Relaxed crystal structures

CoSO4 (Cmcm), relaxed in r2SCAN+U:
{"group": "Cmcm", "cell": {"a": 5.19, "b": 7.905, "c": 6.536}, "sites": [["Co", "4a", 0, 0, 0], ["S", "4c", 0, 0.3509, 0.25], ["O", "8f", 0, 0.2504, 0.0624], ["O", "8g", 0.2348, 0.4617, 0.25]]}

CoO (Fm-3m), relaxed in HSE06:
{"group": "Fm-3m", "cell": {"a": 4.25}, "sites": [["Co", "4a", 0, 0, 0], ["O", "4b", 0.5, 0.5, 0.5]]}

LiCoO2 (Pna21), relaxed in r2SCAN+U:
{"group": "Pna2_1", "cell": {"a": 5.532, "b": 6.24, "c": 4.989}, "sites": [["Co", "4a", 0.0832, 0.1258, 0], ["Li", "4a", 0.4211, 0.1255, 0.499], ["O", "4a", 0.4016, 0.1367, 0.8998], ["O", "4a", 0.085, 0.1113, 0.3753]]}

LiCo11O12 (C2/m), relaxed in r2SCAN+U:
{"group": "C2/m", "cell": {"a": 10.421, "b": 5.98, "c": 7.319, "beta": 90.47}, "sites": [["Li", "2a", 0, 0, 0], ["Co", "2b", 0, 0.5, 0], ["Co", "4e", 0.25, 0.25, 0], ["Co", "4i", 0.1645, 0, 0.3283], ["Co", "4i", 0.6657, 0, 0.3336], ["Co", "8j", 0.4166, 0.2539, 0.3307], ["O", "4i", 0.829, 0, 0.1674], ["O", "4i", 0.3367, 0, 0.1631], ["O", "8j", 0.0799, 0.2579, 0.1618], ["O", "2c", 0, 0, 0.5], ["O", "2d", 0, 0.5, 0.5], ["O", "4f", 0.25, 0.25, 0.5]]}
